Relaxed point defects in ZrGe2O6 (P42/mnm)

Each is one defect in a periodic cell, named by the atoms that it adds and removes. Nearby atoms may have rearranged, and its site needn't be the most stable one. Unless it was free, the lattice is the bulk crystal's, which may come from another functional.

One interstitial Ge atom (Ge21O60Zr10, charge +4), loosely relaxed in r2SCAN:
91
Lattice="4.5836 0 -8.9835 9.1671 4.5836 0 4.5836 -9.1671 0" pbc="T T T"
O 10.751 -7.875 -8.833
O 7.59 -1.289 -8.831
Ge 6.876 0 -7.571
Ge 11.462 -6.512 -7.484
O 12.883 -3.627 -7.453
Ge 6.879 -2.657 -7.479
Ge 11.481 -2.376 -7.466
Ge 16.02 -2.21 -7.467
O 14.623 -0.952 -7.454
Ge 11.458 2.3 -7.475
O 14.662 -5.555 -7.376
O 10.014 -5.494 -7.397
O 8.337 -3.66 -7.398
O 5.322 -0.899 -7.443
O 8.431 0.894 -7.442
O 12.842 0.983 -7.357
O 8.274 -8.12 -7.275
O 10.057 -1.051 -7.267
O 7.551 -1.27 -6.279
O 6.197 1.264 -6.286
O 7.749 -5.852 -6.089
O 12.405 -5.855 -6.082
O 5.945 -3.326 -6.077
O 10.594 -3.301 -6.074
O 15.152 -3.212 -6.112
O 12.36 -1.36 -6.12
O 10.598 1.348 -6.088
O 12.303 3.24 -6.085
Ge 9.172 -4.576 -5.966
Ge 13.816 -4.539 -5.997
Ge 4.391 -0.041 -5.954
Ge 13.703 -0.044 -5.994
Ge 9.352 0.031 -5.941
O 8.374 -8.254 -4.489
Zr 6.858 -6.814 -4.479
O 5.313 -5.484 -4.495
O 9.967 -5.469 -4.517
O 8.361 -3.698 -4.51
O 13.033 -3.701 -4.505
Zr 6.849 -2.258 -4.474
Zr 11.519 -2.332 -4.479
O 9.998 -0.876 -4.469
O 5.343 -0.833 -4.545
O 8.352 0.788 -4.545
O 12.952 0.858 -4.5
Zr 6.886 2.265 -4.481
O 10.012 3.734 -4.515
Zr 11.461 2.267 -4.425
Ge 4.565 -4.584 -3.012
Ge 9.175 -4.575 -3.02
Ge 13.826 -4.599 -3.024
Ge 4.538 0.033 -3.001
Ge 9.168 -0.023 -2.994
O 6.067 -7.873 -2.865
O 7.826 -5.929 -2.873
O 12.4 -5.935 -2.945
O 5.991 -3.313 -2.931
O 10.525 -3.229 -2.905
O 7.796 -1.366 -2.903
O 3.129 -1.271 -2.863
O 12.312 -1.251 -2.878
O 5.969 1.323 -2.907
O 10.498 1.359 -2.857
O 12.842 -3.541 -1.784
O 5.49 -1.058 -1.775
O 5.51 -5.611 -1.605
O 10.113 -5.544 -1.648
O 8.292 -3.623 -1.569
O 3.654 -3.526 -1.589
O 8.231 0.955 -1.65
Ge 6.988 -6.965 -1.509
Ge 6.91 -2.375 -1.529
Ge 2.194 -2.191 -1.486
Ge 11.407 -2.22 -1.53
O 10.017 -0.971 -1.549
O 3.774 0.897 -1.493
Ge 6.885 2.299 -1.548
O 9.998 3.696 -1.503
Zr 4.581 -4.591 -0.13
Zr 13.364 -4.35 -0.073
Zr 4.989 -0.222 -0.061
O 3.115 -6.041 -0.007
O 7.677 -5.998 -0.038
Zr 9.279 -4.611 -0.029
O 10.868 -3.277 -0.015
O 6.057 -3.143 -0.01
O 7.448 -1.3 -0.014
Zr 9.04 0.039 -0.01
O 6.118 1.431 -0.005
O 10.655 1.418 -0.028
O 7.657 3.154 -0.013

One interstitial Ge atom (Ge21O60Zr10, charge +2), loosely relaxed in r2SCAN:
91
Lattice="4.5836 0 -8.9835 9.1671 4.5836 0 4.5836 -9.1671 0" pbc="T T T"
O 15.164 1.506 -8.97
O 12.247 3.064 -8.968
Ge 11.7 -5.785 -7.451
Ge 6.87 -2.267 -7.49
Ge 11.469 -2.346 -7.503
Ge 16.075 -2.226 -7.487
Ge 11.422 2.2 -7.466
O 9.985 -5.285 -7.398
O 12.65 -3.978 -7.434
O 8.158 -3.622 -7.364
O 14.735 -0.895 -7.416
O 5.673 -0.648 -7.434
O 8.341 0.662 -7.381
O 12.757 0.85 -7.393
Ge 6.617 1.14 -7.448
O 8.236 -8.236 -7.311
O 14.69 -5.539 -7.343
O 10.184 -0.986 -7.345
O 15.096 -3.164 -6.152
O 5.849 -3.136 -6.155
O 12.497 -1.494 -6.157
O 7.824 -5.928 -6.106
O 10.522 -3.206 -6.071
O 10.503 1.329 -6.077
O 12.394 3.131 -6.133
Ge 9.097 -4.49 -5.97
O 7.807 -1.411 -6.048
Ge 13.754 -0.023 -6.018
Ge 13.915 -4.557 -5.912
Ge 4.425 -0.078 -5.892
Ge 9.231 -0.119 -5.944
O 12.553 -5.835 -5.817
O 5.801 1.177 -5.792
Zr 6.903 -6.836 -4.488
O 5.432 -5.404 -4.524
O 9.992 -5.391 -4.537
O 8.273 -3.756 -4.483
O 13.046 -3.705 -4.468
Zr 6.778 -2.305 -4.481
Zr 11.534 -2.324 -4.501
O 10.073 -0.837 -4.46
O 8.328 0.77 -4.514
O 12.935 0.786 -4.516
O 10.15 3.8 -4.452
O 8.206 -8.415 -4.433
O 5.242 -0.964 -4.44
Zr 11.461 2.198 -4.443
Zr 6.874 2.282 -4.43
Ge 4.607 -4.619 -3.003
Ge 9.167 -4.568 -3.04
Ge 13.822 -4.599 -2.999
Ge 4.512 -0.027 -2.965
Ge 9.145 -0.039 -3.011
O 5.963 -7.788 -2.897
O 7.824 -5.941 -2.905
O 5.986 -3.306 -2.861
O 10.527 -3.219 -2.929
O 7.827 -1.407 -2.921
O 12.394 -1.341 -2.9
O 5.918 1.306 -2.886
O 10.447 1.368 -2.873
O 7.848 3.176 -2.878
O 3.151 -1.362 -2.842
O 10.166 -5.552 -1.708
O 3.581 -3.627 -1.696
O 12.768 -3.635 -1.719
O 5.559 -1.014 -1.677
O 5.477 -5.519 -1.565
O 8.338 -3.652 -1.584
O 10.098 -0.94 -1.596
O 8.193 0.865 -1.606
Ge 6.869 -6.891 -1.526
Ge 6.956 -2.375 -1.512
Ge 2.196 -2.238 -1.488
Ge 11.442 -2.242 -1.547
O 3.677 0.9 -1.535
Ge 6.886 2.207 -1.519
O 10.013 3.651 -1.547
O 5.974 -7.861 -0.197
O 7.747 -5.914 -0.206
Zr 9.413 -4.686 -0.101
Zr 13.453 -4.484 -0.085
Zr 4.425 -4.427 -0.085
Zr 4.746 -0.186 -0.056
O 3.168 -6.071 -0.021
O 10.736 -3.157 -0.003
O 6.026 -3.122 -0.02
O 3.151 -1.506 -0.007
O 7.744 -1.532 0.001
Zr 9.156 -0.002 -0.008
O 5.99 1.464 -0.002

One interstitial Ge atom (Ge21O60Zr10, charge +3, atomic moments summing to 0.8 μB), loosely relaxed in r2SCAN:
91
Lattice="4.5836 0 -8.9835 9.1671 4.5836 0 4.5836 -9.1671 0" pbc="T T T"
O 7.726 -1.486 -8.974
O 15.189 1.486 -8.971
O 12.221 3.081 -8.971
Ge 11.722 -5.632 -7.471
Ge 6.88 -2.298 -7.489
Ge 11.458 -2.319 -7.502
Ge 16.07 -2.226 -7.479
Ge 6.601 0.997 -7.467
Ge 11.427 2.197 -7.46
O 9.983 -5.38 -7.398
O 12.673 -3.954 -7.449
O 8.19 -3.632 -7.36
O 14.728 -0.902 -7.412
O 5.651 -0.675 -7.446
O 8.344 0.76 -7.383
O 12.767 0.86 -7.395
O 8.223 -8.243 -7.309
O 14.695 -5.537 -7.335
O 10.152 -0.977 -7.339
O 5.867 -3.146 -6.151
O 12.48 -1.481 -6.155
O 7.823 -5.93 -6.102
O 10.541 -3.241 -6.093
O 15.097 -3.166 -6.14
O 7.789 -1.376 -6.073
O 10.504 1.326 -6.076
O 12.39 3.131 -6.123
Ge 9.1 -4.51 -5.966
Ge 13.755 -0.02 -6.016
O 12.54 -5.885 -5.888
Ge 13.932 -4.567 -5.907
Ge 4.404 -0.067 -5.89
Ge 9.226 -0.099 -5.941
O 5.802 1.235 -5.871
Zr 6.897 -6.826 -4.477
O 5.428 -5.409 -4.524
O 9.991 -5.394 -4.534
O 8.281 -3.752 -4.487
O 13.025 -3.736 -4.485
Zr 6.789 -2.29 -4.479
Zr 11.526 -2.329 -4.501
O 5.266 -0.927 -4.459
O 10.062 -0.839 -4.462
O 8.316 0.768 -4.51
O 12.944 0.794 -4.516
O 10.139 3.78 -4.451
O 8.217 -8.393 -4.434
Zr 11.46 2.184 -4.436
Zr 6.87 2.285 -4.418
Ge 4.614 -4.617 -3.008
Ge 9.161 -4.563 -3.037
Ge 13.822 -4.601 -3.003
Ge 4.507 -0.025 -2.969
Ge 9.145 -0.04 -3.005
O 5.959 -7.792 -2.885
O 7.822 -5.941 -2.886
O 5.991 -3.303 -2.866
O 10.52 -3.215 -2.925
O 7.834 -1.416 -2.908
O 12.4 -1.34 -2.907
O 5.915 1.3 -2.893
O 10.443 1.373 -2.861
O 7.858 3.172 -2.884
O 3.149 -1.356 -2.846
O 10.172 -5.566 -1.729
O 3.59 -3.622 -1.699
O 12.768 -3.626 -1.735
O 5.552 -1.015 -1.682
O 5.492 -5.518 -1.554
O 8.332 -3.678 -1.558
Ge 11.443 -2.233 -1.551
O 10.1 -0.94 -1.595
O 8.193 0.866 -1.6
Ge 6.872 -6.891 -1.519
Ge 6.958 -2.388 -1.508
Ge 2.195 -2.227 -1.482
O 3.665 0.898 -1.526
Ge 6.888 2.195 -1.522
O 10.018 3.675 -1.527
O 5.955 -7.8 -0.132
O 7.775 -5.975 -0.146
Zr 9.468 -4.708 -0.116
Zr 13.411 -4.475 -0.094
Zr 4.414 -4.432 -0.096
Zr 4.757 -0.188 -0.067
O 3.164 -6.073 -0.018
O 10.752 -3.166 -0.004
O 6.029 -3.135 -0.005
O 7.721 -1.518 0
Zr 9.16 -0.008 -0.007
O 5.991 1.463 0.001

O in place of one Zr atom (Ge20O61Zr9, charge +2), loosely relaxed in r2SCAN:
90
Lattice="4.5836 0 -8.9835 9.1671 4.5836 0 4.5836 -9.1671 0" pbc="T T T"
O 7.651 -6.005 -8.976
Zr 13.687 -4.576 -8.971
O 10.654 -3.131 -8.979
O 7.786 -1.471 -8.982
O 15.257 1.453 -8.979
O 12.312 3.419 -8.851
O 17.753 -4.663 -8.687
O 8.246 -8.491 -7.626
Ge 11.404 -6.946 -7.558
Ge 6.91 -2.294 -7.494
Ge 11.465 -2.272 -7.489
Ge 15.867 -2.15 -7.539
O 10.106 -5.53 -7.406
O 14.68 -5.505 -7.36
O 8.247 -3.669 -7.369
O 12.838 -3.624 -7.357
O 10.13 -0.905 -7.398
O 14.602 -0.855 -7.396
O 8.272 0.938 -7.369
O 12.814 1.006 -7.363
Ge 11.434 2.334 -7.378
O 5.604 -0.99 -7.347
O 7.829 -6.045 -6.197
O 12.386 -5.937 -6.165
O 5.96 -3.244 -6.082
O 10.539 -3.233 -6.103
O 15.155 -3.219 -6.145
O 7.854 -1.374 -6.087
O 12.384 -1.334 -6.09
O 5.917 1.34 -6.119
O 10.538 1.362 -6.06
O 12.419 3.242 -6.06
Ge 9.201 -4.611 -6.014
Ge 13.77 -4.571 -5.965
Ge 4.725 -0.119 -5.992
Ge 9.196 -0.017 -5.985
Ge 13.731 0.026 -5.968
O 8.377 -8.38 -4.563
Zr 11.543 -6.833 -4.575
Zr 6.947 -6.885 -4.504
O 5.432 -5.425 -4.502
O 10.001 -5.449 -4.51
O 8.334 -3.823 -4.518
O 12.947 -3.768 -4.459
Zr 6.924 -2.336 -4.483
Zr 11.487 -2.325 -4.493
O 5.465 -0.875 -4.465
O 10.016 -0.847 -4.49
O 8.359 0.825 -4.496
O 12.928 0.83 -4.473
O 9.987 3.742 -4.483
Zr 11.452 2.304 -4.428
Ge 4.607 -4.59 -2.998
Ge 9.169 -4.609 -3.004
Ge 4.616 -0.007 -3.018
Ge 9.183 -0.02 -3.009
O 5.939 1.358 -2.975
O 5.963 -7.83 -2.905
O 7.819 -5.968 -2.88
O 12.38 -5.922 -2.881
Ge 13.791 -4.59 -2.875
O 5.958 -3.225 -2.875
O 10.506 -3.23 -2.889
O 3.27 -1.351 -2.879
O 7.826 -1.359 -2.884
O 12.39 -1.365 -2.873
O 10.536 1.334 -2.871
O 5.522 -5.524 -1.615
O 10.108 -5.517 -1.602
O 8.238 -3.66 -1.621
O 3.658 -3.643 -1.625
O 12.804 -3.579 -1.608
O 5.557 -0.9 -1.594
O 10.077 -0.917 -1.584
O 3.7 0.94 -1.635
O 8.214 0.988 -1.646
Ge 6.811 2.279 -1.635
O 10.128 3.605 -1.627
Ge 6.829 -6.934 -1.478
Ge 6.883 -2.279 -1.487
Ge 11.428 -2.279 -1.482
Ge 2.292 -2.248 -1.47
O 6.04 -7.761 -0.028
O 7.718 -6.068 -0.021
Zr 4.576 -4.579 -0.023
O 10.583 -3.103 -0.002
O 7.719 -1.444 0
Zr 4.587 0.049 -0.008
Zr 9.091 0.112 -0.029
O 6.202 1.599 -0.011

O in place of one Zr atom (Ge20O61Zr9, charge -2), loosely relaxed in r2SCAN:
90
Lattice="4.5836 0 -8.9835 9.1671 4.5836 0 4.5836 -9.1671 0" pbc="T T T"
Zr 13.735 -4.607 -8.97
O 10.634 -3.115 -8.98
O 7.784 -1.471 -8.974
O 15.289 1.423 -8.975
O 12.231 3.301 -8.86
O 17.557 -4.498 -8.683
Ge 11.388 -6.931 -7.557
Ge 6.875 -2.251 -7.484
Ge 11.465 -2.279 -7.489
Ge 15.964 -2.27 -7.534
O 8.134 -8.433 -7.444
O 10.105 -5.486 -7.424
O 8.234 -3.66 -7.36
O 12.825 -3.64 -7.386
O 10.144 -0.899 -7.419
O 14.662 -0.924 -7.389
O 12.842 0.947 -7.382
Ge 11.487 2.316 -7.408
O 14.681 -5.51 -7.34
O 5.618 -0.992 -7.32
O 8.272 0.921 -7.346
O 7.845 -6.039 -6.182
O 12.372 -5.948 -6.15
O 5.977 -3.275 -6.066
O 10.529 -3.21 -6.092
O 15.119 -3.218 -6.101
O 7.905 -1.4 -6.057
O 12.397 -1.352 -6.093
Ge 4.718 -0.117 -6.057
O 5.915 1.375 -6.113
O 10.557 1.356 -6.074
Ge 9.196 -4.602 -6.021
Ge 13.755 -4.587 -5.966
Ge 9.214 -0.023 -5.989
Ge 13.761 0 -5.979
O 12.423 3.197 -6.046
O 8.39 -8.371 -4.563
Zr 6.958 -6.885 -4.494
Zr 11.527 -6.847 -4.54
O 5.434 -5.432 -4.495
O 9.991 -5.446 -4.512
O 8.297 -3.849 -4.518
O 12.928 -3.783 -4.514
Zr 6.91 -2.324 -4.505
Zr 11.516 -2.326 -4.463
O 5.487 -0.838 -4.472
O 10.034 -0.836 -4.501
O 8.362 0.82 -4.492
O 12.958 0.855 -4.504
O 9.977 3.73 -4.475
Zr 11.455 2.307 -4.43
Ge 4.591 -4.567 -3.006
Ge 9.15 -4.602 -3
Ge 4.63 0.01 -3.022
Ge 9.201 -0.02 -3.004
O 5.998 -7.821 -2.926
O 7.803 -5.957 -2.868
O 12.379 -5.941 -2.887
O 5.963 -3.212 -2.883
O 10.439 -3.209 -2.946
O 7.84 -1.367 -2.89
O 3.282 -1.343 -2.908
O 12.35 -1.256 -2.932
O 10.546 1.316 -2.892
O 5.968 1.375 -2.922
Ge 13.794 -4.584 -2.841
O 12.79 -3.529 -1.803
O 5.492 -5.501 -1.606
O 10.102 -5.504 -1.617
O 8.222 -3.667 -1.592
O 3.66 -3.597 -1.629
O 10.102 -0.95 -1.596
O 5.562 -0.896 -1.582
O 3.699 0.938 -1.647
O 8.243 0.967 -1.599
O 10.11 3.613 -1.606
Ge 6.795 -6.929 -1.464
Ge 6.884 -2.278 -1.487
Ge 11.496 -2.331 -1.518
Ge 2.248 -2.198 -1.47
Ge 6.88 2.335 -1.549
O 6.044 -7.742 -0.013
O 7.748 -6.078 -0.018
O 3.097 -6.042 -0.007
Zr 4.52 -4.537 -0.03
O 10.592 -3.115 -0.026
O 7.736 -1.461 0
Zr 9.178 0.045 -0.023
Zr 4.547 0.075 -0.013
O 6.144 1.541 -0.002

O in place of one Zr atom (Ge20O61Zr9, charge -4), loosely relaxed in r2SCAN:
90
Lattice="4.5836 0 -8.9835 9.1671 4.5836 0 4.5836 -9.1671 0" pbc="T T T"
O 7.639 -5.927 -8.963
Zr 9.216 -4.615 -8.97
O 15.188 -3.042 -8.976
O 7.789 -1.57 -8.971
Zr 13.74 0.018 -8.957
O 10.634 1.363 -8.965
O 15.23 1.407 -8.982
Ge 11.376 -6.985 -7.551
O 14.735 -5.539 -7.505
O 12.797 -3.651 -7.461
Ge 11.439 -2.284 -7.474
Ge 6.821 -2.25 -7.491
O 10.067 -5.503 -7.357
O 8.219 -3.63 -7.399
Ge 16.11 -2.276 -7.45
O 5.585 -0.926 -7.387
O 10.129 -0.916 -7.42
O 14.662 -0.948 -7.365
O 8.257 0.876 -7.391
Ge 11.436 2.226 -7.426
O 8.299 -8.022 -7.267
O 12.8 0.868 -7.35
O 12.414 -6.004 -6.323
Ge 4.661 0.068 -6.179
O 12.395 3.213 -6.17
Ge 13.745 -4.593 -6.062
O 5.95 -3.272 -6.09
O 10.472 -3.175 -6.112
O 15.043 -3.219 -6.111
O 7.86 -1.375 -6.071
O 12.385 -1.405 -6.06
O 10.555 1.311 -6.067
O 7.743 -5.839 -5.999
Ge 9.122 -4.557 -5.991
Ge 9.209 -0.029 -5.99
Ge 13.738 -0.035 -5.958
O 6.044 1.42 -6.011
O 12.661 -4.006 -4.724
O 9.934 3.621 -4.738
O 5.426 -0.83 -4.553
O 8.315 -8.4 -4.535
Zr 6.81 -7.003 -4.455
Zr 11.753 -6.57 -4.534
O 5.363 -5.453 -4.466
O 10.054 -5.38 -4.497
O 8.35 -3.729 -4.484
Zr 6.851 -2.283 -4.527
O 9.989 -0.888 -4.508
O 8.375 0.879 -4.503
O 12.948 0.904 -4.527
Zr 11.478 2.472 -4.471
Zr 11.536 -2.437 -4.42
Ge 4.644 0.025 -3.078
O 6.004 1.384 -3.058
Ge 9.139 -4.607 -3.014
Ge 4.539 -4.546 -3.019
O 12.237 -1.144 -2.969
Ge 9.194 -0.011 -3.042
O 7.827 -5.912 -2.924
O 5.935 -3.197 -2.9
O 3.324 -1.378 -2.868
O 7.826 -1.381 -2.925
O 10.541 1.36 -2.917
O 6.074 -7.773 -2.832
O 10.462 -3.237 -2.843
O 7.835 3.211 -2.648
O 12.889 -3.164 -1.93
Ge 13.451 -4.77 -1.682
O 3.783 0.975 -1.657
O 10.093 -5.587 -1.589
O 5.489 -5.459 -1.644
O 8.21 -3.651 -1.61
O 3.673 -3.635 -1.585
O 5.583 -0.878 -1.628
O 10.057 -0.918 -1.604
O 8.208 0.835 -1.642
Ge 6.869 -6.868 -1.482
Ge 2.324 -2.348 -1.486
Ge 6.878 -2.27 -1.515
Ge 11.416 -2.191 -1.465
Ge 6.757 2.101 -1.542
O 10.387 3.661 -1.51
O 6.041 -7.713 -0.053
O 12.543 -4.967 -0.131
O 7.709 -6.011 -0.033
Zr 9.192 -4.56 -0.038
O 6.03 -3.089 -0.018
O 7.72 -1.473 -0.004
Zr 4.482 -0.025 -0.035
O 7.83 2.789 -0.025

O in place of one Zr atom (Ge20O61Zr9, charge +1, atomic moments summing to 0.9 μB), loosely relaxed in r2SCAN:
90
Lattice="4.5836 0 -8.9835 9.1671 4.5836 0 4.5836 -9.1671 0" pbc="T T T"
Zr 13.711 -4.585 -8.982
O 10.646 -3.135 -8.979
O 7.77 -1.441 -8.973
O 15.291 1.441 -8.975
O 12.271 3.398 -8.84
O 17.635 -4.574 -8.709
Ge 11.423 -6.959 -7.56
O 8.192 -8.45 -7.544
Ge 6.999 -2.337 -7.497
Ge 11.466 -2.282 -7.494
Ge 15.909 -2.203 -7.538
O 10.121 -5.549 -7.379
O 14.678 -5.504 -7.357
O 8.271 -3.708 -7.394
O 12.826 -3.638 -7.377
O 10.144 -0.901 -7.403
O 14.638 -0.868 -7.385
O 8.283 0.923 -7.36
O 12.813 0.99 -7.374
Ge 11.458 2.347 -7.393
O 5.56 -1.125 -7.261
O 7.839 -6.051 -6.183
O 12.382 -5.956 -6.15
O 5.942 -3.193 -6.114
O 10.526 -3.223 -6.099
O 15.135 -3.216 -6.128
O 7.895 -1.396 -6.084
O 12.386 -1.34 -6.096
O 5.929 1.295 -6.134
O 10.547 1.377 -6.066
Ge 9.204 -4.613 -6.01
Ge 13.76 -4.57 -5.988
Ge 4.656 -0.079 -5.981
Ge 9.209 -0.01 -5.987
Ge 13.718 0.021 -5.979
O 12.424 3.227 -6.039
Zr 11.519 -6.85 -4.569
O 8.362 -8.37 -4.533
Zr 6.937 -6.864 -4.504
O 5.436 -5.404 -4.52
O 9.996 -5.443 -4.505
O 8.299 -3.838 -4.529
O 12.924 -3.751 -4.506
Zr 6.926 -2.296 -4.477
Zr 11.462 -2.298 -4.494
O 5.446 -0.858 -4.465
O 10.033 -0.792 -4.478
O 8.358 0.832 -4.49
O 12.924 0.848 -4.482
O 9.97 3.756 -4.483
Zr 11.44 2.313 -4.432
Ge 4.609 -4.585 -3.014
Ge 9.152 -4.6 -3.005
Ge 4.62 -0.006 -3.001
Ge 9.172 0.005 -2.993
O 5.954 1.366 -2.951
O 5.98 -7.871 -2.903
O 7.813 -5.978 -2.88
O 12.412 -5.928 -2.887
Ge 13.73 -4.526 -2.949
O 5.96 -3.219 -2.89
O 10.469 -3.205 -2.921
O 3.255 -1.358 -2.858
O 7.828 -1.35 -2.884
O 12.382 -1.333 -2.907
O 10.518 1.398 -2.831
O 12.809 -3.52 -1.689
O 5.526 -5.547 -1.647
O 10.113 -5.5 -1.619
O 3.698 -3.669 -1.596
O 8.226 -3.664 -1.613
O 5.559 -0.905 -1.584
O 10.085 -0.896 -1.597
O 3.708 0.93 -1.628
O 8.221 0.997 -1.611
Ge 6.831 2.311 -1.606
O 10.089 3.574 -1.639
Ge 6.837 -6.954 -1.472
Ge 2.385 -2.321 -1.452
Ge 6.879 -2.289 -1.485
Ge 11.424 -2.269 -1.508
O 6.067 -7.784 -0.017
O 7.722 -6.069 -0.021
O 3.071 -6.021 -0.005
Zr 4.64 -4.669 -0.025
O 10.576 -3.09 -0.022
O 7.726 -1.453 -0.004
Zr 4.614 0.073 -0.002
Zr 9.127 0.084 -0.013
O 6.18 1.595 -0.008

O in place of one Zr atom (Ge20O61Zr9, charge -1, atomic moments summing to 0.9 μB), loosely relaxed in r2SCAN:
90
Lattice="4.5836 0 -8.9835 9.1671 4.5836 0 4.5836 -9.1671 0" pbc="T T T"
Zr 13.702 -4.587 -8.969
O 10.647 -3.121 -8.982
O 7.787 -1.478 -8.977
O 15.282 1.433 -8.973
O 12.251 3.348 -8.871
O 17.683 -4.588 -8.715
O 8.191 -8.453 -7.564
Ge 11.379 -6.935 -7.562
Ge 6.88 -2.256 -7.48
Ge 11.463 -2.268 -7.495
Ge 15.923 -2.223 -7.537
O 10.1 -5.499 -7.425
O 14.676 -5.508 -7.354
O 8.234 -3.665 -7.357
O 12.831 -3.63 -7.366
O 10.142 -0.897 -7.421
O 14.637 -0.901 -7.396
O 12.831 0.973 -7.368
Ge 11.466 2.333 -7.398
O 5.609 -1 -7.324
O 8.273 0.928 -7.346
O 7.838 -6.05 -6.188
O 12.376 -5.938 -6.152
O 5.973 -3.275 -6.061
O 10.533 -3.217 -6.097
O 15.146 -3.228 -6.122
O 7.897 -1.394 -6.063
O 12.394 -1.344 -6.092
O 5.909 1.366 -6.116
O 10.554 1.361 -6.069
Ge 9.199 -4.609 -6.022
Ge 13.764 -4.582 -5.962
Ge 4.723 -0.126 -6.042
Ge 9.212 -0.022 -5.991
Ge 13.758 0.007 -5.969
O 12.414 3.218 -6.048
O 8.388 -8.381 -4.57
Zr 11.529 -6.844 -4.559
Zr 6.96 -6.89 -4.492
O 5.434 -5.444 -4.493
O 9.995 -5.445 -4.514
O 8.32 -3.839 -4.515
O 12.948 -3.778 -4.467
Zr 6.917 -2.329 -4.5
Zr 11.503 -2.327 -4.485
O 5.479 -0.851 -4.471
O 10.032 -0.837 -4.494
O 8.361 0.821 -4.496
O 12.943 0.826 -4.485
O 9.985 3.729 -4.484
Zr 11.464 2.297 -4.426
Ge 4.605 -4.588 -2.997
Ge 9.161 -4.606 -2.999
Ge 4.629 -0.001 -3.02
Ge 9.191 -0.013 -3.007
O 5.97 -7.821 -2.918
O 7.808 -5.962 -2.873
O 12.369 -5.922 -2.892
Ge 13.816 -4.615 -2.853
O 5.963 -3.216 -2.883
O 10.484 -3.219 -2.917
O 7.833 -1.359 -2.892
O 3.28 -1.349 -2.898
O 12.378 -1.339 -2.896
O 10.538 1.321 -2.891
O 5.957 1.373 -2.944
O 12.806 -3.545 -1.676
O 3.699 0.937 -1.652
O 5.5 -5.51 -1.596
O 10.1 -5.504 -1.605
O 8.232 -3.658 -1.608
O 3.654 -3.626 -1.638
O 5.561 -0.891 -1.579
O 10.081 -0.925 -1.588
O 8.228 0.983 -1.617
Ge 6.849 2.319 -1.585
O 10.107 3.606 -1.603
Ge 6.794 -6.933 -1.463
Ge 6.88 -2.27 -1.492
Ge 11.435 -2.286 -1.502
Ge 2.249 -2.205 -1.472
O 6.06 -7.758 -0.018
O 7.739 -6.071 -0.019
O 3.069 -6.02 -0.004
Zr 4.525 -4.533 -0.03
O 10.589 -3.105 -0.02
O 7.737 -1.458 -0.003
Zr 4.541 0.082 -0.012
Zr 9.136 0.086 -0.02
O 6.165 1.571 -0.006

O in place of one Zr atom (Ge20O61Zr9, charge -3, atomic moments summing to 0.9 μB), loosely relaxed in r2SCAN:
90
Lattice="4.5836 0 -8.9835 9.1671 4.5836 0 4.5836 -9.1671 0" pbc="T T T"
O 7.689 -5.99 -8.977
Zr 13.764 -4.577 -8.975
O 15.12 -3.007 -8.974
O 17.254 -4.38 -8.429
Ge 11.396 -6.92 -7.549
Ge 11.49 -2.253 -7.496
Ge 6.859 -2.242 -7.487
Ge 15.923 -2.143 -7.515
Ge 11.495 2.271 -7.513
O 8.205 -8.144 -7.366
O 10.099 -5.493 -7.411
O 14.776 -5.472 -7.401
O 8.24 -3.652 -7.351
O 12.83 -3.659 -7.375
O 5.638 -0.941 -7.352
O 10.144 -0.901 -7.427
O 14.629 -0.847 -7.427
O 8.235 0.889 -7.346
O 12.756 0.834 -7.245
O 12.429 -5.96 -6.159
O 7.803 -5.947 -6.109
O 5.953 -3.257 -6.091
O 10.536 -3.214 -6.108
O 15.087 -3.167 -6.092
O 7.901 -1.414 -6.061
O 12.42 -1.42 -6.059
Ge 4.737 -0.085 -6.077
O 5.944 1.394 -6.086
O 10.524 1.391 -6.101
O 12.446 3.222 -6.143
Ge 9.198 -4.598 -6.004
Ge 13.788 -4.576 -5.967
Ge 13.769 -0.05 -5.962
Ge 9.214 -0.028 -6.01
O 8.376 -8.389 -4.569
Zr 6.944 -6.924 -4.475
O 5.458 -5.429 -4.476
O 10.042 -5.416 -4.503
O 8.337 -3.82 -4.5
O 12.914 -3.828 -4.475
Zr 6.887 -2.353 -4.514
Zr 11.495 -2.374 -4.459
O 5.491 -0.835 -4.492
O 10.061 -0.847 -4.531
O 8.371 0.79 -4.519
O 12.962 0.837 -4.496
Zr 7.005 2.338 -4.519
Zr 11.485 2.332 -4.504
O 10.031 3.765 -4.502
Ge 4.592 -4.58 -2.999
Ge 9.176 -4.603 -2.988
Ge 9.241 -0.082 -3.029
Ge 4.641 -0.001 -3.032
O 5.948 -7.782 -2.889
O 7.836 -5.962 -2.877
O 12.408 -5.972 -2.856
O 5.96 -3.216 -2.874
O 10.443 -3.193 -2.905
O 3.308 -1.369 -2.933
O 7.866 -1.446 -2.932
O 12.375 -1.299 -2.936
O 10.552 1.345 -2.945
O 5.933 1.401 -2.948
Ge 13.756 -4.567 -2.764
O 8.174 0.813 -1.795
O 12.745 -3.56 -1.673
O 3.659 0.911 -1.681
O 5.504 -5.489 -1.587
O 10.164 -5.486 -1.586
O 8.227 -3.681 -1.594
O 3.657 -3.624 -1.642
O 5.572 -0.89 -1.596
O 10.105 -0.886 -1.57
O 10.164 3.637 -1.621
Ge 6.915 -2.257 -1.493
Ge 11.466 -2.279 -1.482
Ge 2.247 -2.225 -1.523
Ge 6.877 2.259 -1.509
Ge 6.8 -6.903 -1.444
O 6.082 -7.744 -0.005
O 7.75 -6.041 -0.01
Zr 4.526 -4.496 -0.014
O 6.079 -3.102 -0.001
O 3.192 -1.534 -0.013
O 7.749 -1.417 -0.005
Zr 4.473 0.058 -0.03
Zr 9.007 0.321 -0.032
O 10.712 1.413 -0.008
O 5.882 1.534 -0.012
O 7.988 2.501 -0.038
